Relaxed crystal structures

Pt5Cu (Cmmm), relaxed in r2SCAN:
{"group": "Cmmm", "cell": {"a": 3.885, "b": 11.701, "c": 3.883}, "sites": [["Pt", "2a", 0, 0, 0], ["Pt", "4i", 0, 0.3342, 0], ["Pt", "4j", 0, 0.1603, 0.5], ["Cu", "2c", 0.5, 0, 0.5]]}

PtCu2Zn (P4/mmm), relaxed in r2SCAN:
{"group": "P4/mmm", "cell": {"a": 3.691, "c": 3.78}, "sites": [["Pt", "1a", 0, 0, 0], ["Zn", "1c", 0.5, 0.5, 0], ["Cu", "2e", 0, 0.5, 0.5]]}

Cu5ZnGa2 (Pmm2), relaxed in r2SCAN:
{"group": "Pmm2", "cell": {"a": 4.193, "b": 5.305, "c": 4.482}, "sites": [["Ga", "1a", 0, 0, 0.329], ["Ga", "1d", 0.5, 0.5, 0.6909], ["Zn", "1b", 0, 0.5, 0.3216], ["Cu", "1c", 0.5, 0, 0.6762], ["Cu", "2g", 0, 0.2477, 0.8317], ["Cu", "2h", 0.5, 0.2457, 0.1756]]}

Cu11ZnGa4 (Cmm2), relaxed in r2SCAN:
{"group": "Cmm2", "cell": {"a": 8.385, "b": 10.497, "c": 4.471}, "sites": [["Zn", "2a", 0, 0, 0.322], ["Cu", "2b", 0, 0.5, 0.3319], ["Ga", "4e", 0, 0.2548, 0.3295], ["Ga", "4d", 0.2537, 0, 0.6811], ["Cu", "4c", 0.25, 0.25, 0.6732], ["Cu", "4e", 0, 0.1255, 0.8297], ["Cu", "4e", 0, 0.3749, 0.8351], ["Cu", "8f", 0.2494, 0.1261, 0.1719]]}

Cu11ZnGa4 (Cm), relaxed in r2SCAN:
{"group": "Cm", "cell": {"a": 10.347, "b": 8.376, "c": 4.54, "beta": 90.03}, "sites": [["Zn", "2a", 0.123, 0, 0.835], ["Cu", "2a", 0.375, 0, 0.8268], ["Cu", "2a", 0.6244, 0, 0.8215], ["Cu", "2a", 0.8745, 0, 0.8235], ["Cu", "2a", -0.0003, 0, 0.3294], ["Cu", "2a", 0.5008, 0, 0.3179], ["Ga", "2a", 0.2546, 0, 0.3263], ["Ga", "2a", 0.7503, 0, 0.3165], ["Ga", "4b", 0.9967, 0.2547, 0.6524], ["Cu", "4b", 0.2481, 0.2509, 0.6527], ["Cu", "4b", 0.1249, 0.2506, 0.152], ["Cu", "4b", 0.8739, 0.2493, 0.1505]]}

Cu11ZnGa4 (Pm-3m), relaxed in r2SCAN:
{"group": "Pm-3m", "cell": {"a": 5.817}, "sites": [["Ga", "1a", 0, 0, 0], ["Ga", "3c", 0, 0.5, 0.5], ["Zn", "1b", 0.5, 0.5, 0.5], ["Cu", "3d", 0.5, 0, 0], ["Cu", "8g", 0.2487, 0.2487, 0.2487]]}

Cu11ZnGa4 (Pmm2), relaxed in r2SCAN:
{"group": "Pmm2", "cell": {"a": 4.195, "b": 5.235, "c": 8.958}, "sites": [["Ga", "1a", 0, 0, 0], ["Ga", "1b", 0, 0.5, 0.5004], ["Zn", "1b", 0, 0.5, 0.0094], ["Cu", "1a", 0, 0, 0.5025], ["Cu", "2g", 0, 0.2493, 0.2525], ["Cu", "2g", 0, 0.2473, 0.7492], ["Ga", "1c", 0.5, 0, 0.3327], ["Ga", "1d", 0.5, 0.5, 0.8257], ["Cu", "1d", 0.5, 0.5, 0.3303], ["Cu", "1c", 0.5, 0, 0.8294], ["Cu", "2h", 0.5, 0.2473, 0.5814], ["Cu", "2h", 0.5, 0.2501, 0.0824]]}
